Relaxed structures: Pm-3m ScPt(110) on I41md NbAs(103)

7 cells of ScPt(110) on 4 of NbAs(103), with [1-1-2] along [3-1-1]; the film is strained by +2.2% and −0.9% in the plane and −0.6% along its normal. The learned potential PET-MAD placed the film on the substrate, for up to three pairs of terminations. DFT then relaxed up to 6 Å on each side of the interface, with the rest of the substrate held and the rest of the film rigid, and the same atoms of each slab alone.

The interface (40 As, 40 Nb, 35 Pt and 35 Sc atoms), relaxed in r2SCAN+rVV10:
150
Lattice="1.7268 7.8209 0 -13.8142 0 0 0 0 35.84" pbc="T T F"
As -10.361 2.662 6.728
As -6.908 2.662 6.728
As -3.454 2.662 6.728
As -0.001 2.662 6.728
Nb -12.087 4.562 7.036
Nb -8.634 4.562 7.036
Nb -5.18 4.562 7.036
Nb -1.727 4.562 7.036
Nb -10.362 0.245 7.323
Nb -6.908 0.245 7.323
Nb -3.454 0.245 7.323
Nb -0.001 0.245 7.323
As -10.36 6.281 7.755
As -6.906 6.281 7.755
As -3.453 6.281 7.755
As 0.001 6.281 7.755
Nb -12.087 2.436 8.902
Nb -8.634 2.436 8.902
Nb -5.18 2.436 8.902
Nb -1.727 2.436 8.902
Nb -12.088 5.706 9.702
Nb -8.634 5.706 9.702
Nb -5.181 5.706 9.702
Nb -1.727 5.706 9.702
As -10.363 0.558 9.778
As -6.909 0.558 9.778
As -3.456 0.558 9.778
As -0.002 0.558 9.778
As -10.361 3.817 10.365
As -6.908 3.817 10.365
As -3.454 3.817 10.365
As -0.001 3.817 10.365
Nb -12.087 0.084 11.663
Nb -8.634 0.084 11.663
Nb -5.18 0.084 11.663
Nb -1.727 0.084 11.663
Nb -12.087 3.423 12.31
Nb -8.634 3.423 12.31
Nb -5.18 3.423 12.31
Nb -1.727 3.423 12.31
As -12.087 6.041 12.32
As -8.634 6.041 12.32
As -5.18 6.041 12.32
As -1.727 6.041 12.32
As -10.361 1.559 12.967
As -6.907 1.559 12.967
As -3.454 1.559 12.967
As 0 1.559 12.967
Nb -10.361 5.597 14.231
Nb -3.456 5.596 14.239
Nb -0.001 5.618 14.247
Nb -6.897 5.602 14.251
Nb -8.631 1.101 14.881
Nb -5.185 1.127 14.931
Nb -1.73 1.137 14.925
Nb -12.061 1.153 14.926
As -8.622 3.73 14.866
As -5.166 3.728 14.926
As -1.739 3.74 14.937
As -12.118 3.75 14.9
As -12.037 7.135 15.478
As -8.645 7.088 15.515
As -5.171 7.072 15.544
As -1.74 7.092 15.506
Nb -10.362 3.3 16.749
Nb -6.936 3.267 16.8
Nb -3.451 3.299 16.896
Nb -0.009 3.296 16.874
Nb 0.065 6.664 17.301
As -8.648 1.425 17.438
Nb -6.928 6.618 17.396
Nb -10.347 6.73 17.436
Nb -3.432 6.652 17.449
As -5.205 1.425 17.542
As -1.842 1.421 17.64
As -12.05 1.522 17.656
As -12.054 4.913 17.94
As -8.691 4.803 17.967
As -5.215 4.832 18.082
As -1.64 4.914 18.073
Sc -0.125 1.414 19.73
Sc -8.392 0.544 19.944
Sc -5.632 2.658 19.884
Sc -1.1 7.288 19.872
Pt -11.235 0.726 20.049
Pt -8.336 3.329 20.03
Sc -11.246 3.486 19.956
Pt -11.954 6.511 19.991
Pt -3.934 7.724 20.042
Pt -2.849 2.2 20.136
Pt -0.393 4.178 20.116
Sc -3.335 4.924 20.138
Pt -6.172 5.639 20.239
Sc -8.973 6.018 20.293
Pt -1.329 0.378 22.163
Sc -4.149 0.976 22.241
Pt -7.011 1.56 22.182
Pt -12.705 2.637 22.161
Sc 0.779 5.424 22.219
Sc -9.837 2.039 22.266
Sc -1.644 3.165 22.278
Pt -4.607 3.76 22.306
Sc -7.347 4.284 22.321
Pt -10.352 4.801 22.288
Pt -1.929 5.996 22.298
Sc -4.823 6.611 22.325
Sc -10.638 7.676 22.276
Pt -7.558 7.15 22.363
Sc -8.174 0.36 24.561
Pt -11.011 0.919 24.561
Sc -0.033 1.477 24.561
Pt -2.87 2.036 24.561
Sc -5.707 2.594 24.561
Pt -8.544 3.153 24.561
Sc -11.381 3.712 24.561
Pt -0.403 4.27 24.561
Sc -3.24 4.829 24.561
Pt -6.077 5.388 24.561
Sc -8.914 5.946 24.561
Pt -11.751 6.505 24.561
Sc -0.773 7.063 24.561
Pt -3.61 7.622 24.561
Sc -4.104 0.917 26.835
Sc -9.777 2.034 26.835
Sc -1.637 3.151 26.835
Sc -7.311 4.268 26.835
Sc 0.83 5.386 26.835
Sc -4.844 6.503 26.835
Sc -10.518 7.62 26.835
Pt -1.267 0.358 26.872
Pt -6.941 1.475 26.872
Pt -12.615 2.592 26.872
Pt -4.474 3.71 26.872
Pt -10.148 4.827 26.872
Pt -2.007 5.944 26.872
Pt -7.681 7.062 26.872
Pt -11.013 0.918 28.905
Pt -2.872 2.035 28.905
Pt -8.546 3.153 28.905
Pt -0.406 4.27 28.905
Pt -6.079 5.387 28.905
Pt -11.753 6.504 28.905
Pt -3.612 7.622 28.905
Sc -8.174 0.362 29.163
Sc -0.034 1.479 29.163
Sc -5.707 2.597 29.163
Sc -11.381 3.714 29.163
Sc -3.241 4.831 29.163
Sc -8.914 5.949 29.163
Sc -0.774 7.066 29.163

The strained slab of Pm-3m ScPt(110) alone (35 Pt and 35 Sc atoms), relaxed in r2SCAN+rVV10:
70
Lattice="1.7268 7.8209 0 -13.8142 0 0 0 0 22.4" pbc="T T F"
Sc -8.189 0.421 6.609
Sc -0.049 1.538 6.61
Sc -5.722 2.655 6.61
Sc -11.396 3.772 6.61
Sc -3.255 4.889 6.61
Sc -8.928 6.006 6.61
Sc -0.788 7.124 6.61
Pt -11.027 0.979 6.865
Pt -2.885 2.095 6.865
Pt -8.558 3.212 6.866
Pt -0.418 4.33 6.866
Pt -6.091 5.447 6.864
Pt -11.764 6.563 6.865
Pt -3.626 7.682 6.866
Pt -1.283 0.421 8.917
Sc -4.122 0.981 8.932
Pt -6.958 1.539 8.919
Sc -9.795 2.098 8.932
Pt -12.632 2.656 8.918
Sc -1.654 3.215 8.932
Pt -4.489 3.774 8.917
Sc -7.327 4.332 8.932
Pt -10.161 4.892 8.918
Sc 0.813 5.45 8.932
Pt -2.021 6.01 8.918
Sc -4.861 6.567 8.932
Pt -7.697 7.126 8.916
Sc -10.535 7.684 8.932
Sc -8.192 0.424 11.202
Pt -11.029 0.983 11.202
Sc -0.051 1.541 11.202
Pt -2.888 2.1 11.202
Sc -5.725 2.659 11.202
Pt -8.562 3.217 11.202
Sc -11.399 3.776 11.202
Pt -0.421 4.335 11.202
Sc -3.258 4.893 11.202
Pt -6.095 5.452 11.202
Sc -8.932 6.01 11.202
Pt -11.769 6.569 11.202
Sc -0.791 7.128 11.202
Pt -3.628 7.686 11.202
Pt -1.285 0.422 13.514
Sc -4.122 0.981 13.477
Pt -6.959 1.54 13.514
Sc -9.795 2.098 13.477
Pt -12.633 2.657 13.514
Sc -1.655 3.215 13.477
Pt -4.492 3.774 13.514
Sc -7.329 4.333 13.477
Pt -10.166 4.891 13.514
Sc 0.812 5.45 13.477
Pt -2.025 6.009 13.514
Sc -4.862 6.567 13.477
Pt -7.699 7.126 13.514
Sc -10.535 7.685 13.477
Pt -11.031 0.982 15.547
Pt -2.89 2.1 15.547
Pt -8.564 3.217 15.547
Pt -0.423 4.334 15.547
Pt -6.097 5.451 15.547
Pt -11.771 6.569 15.547
Pt -3.63 7.686 15.547
Sc -8.192 0.427 15.805
Sc -0.052 1.544 15.805
Sc -5.725 2.661 15.805
Sc -11.399 3.778 15.805
Sc -3.259 4.896 15.805
Sc -8.932 6.013 15.805
Sc -0.792 7.13 15.805
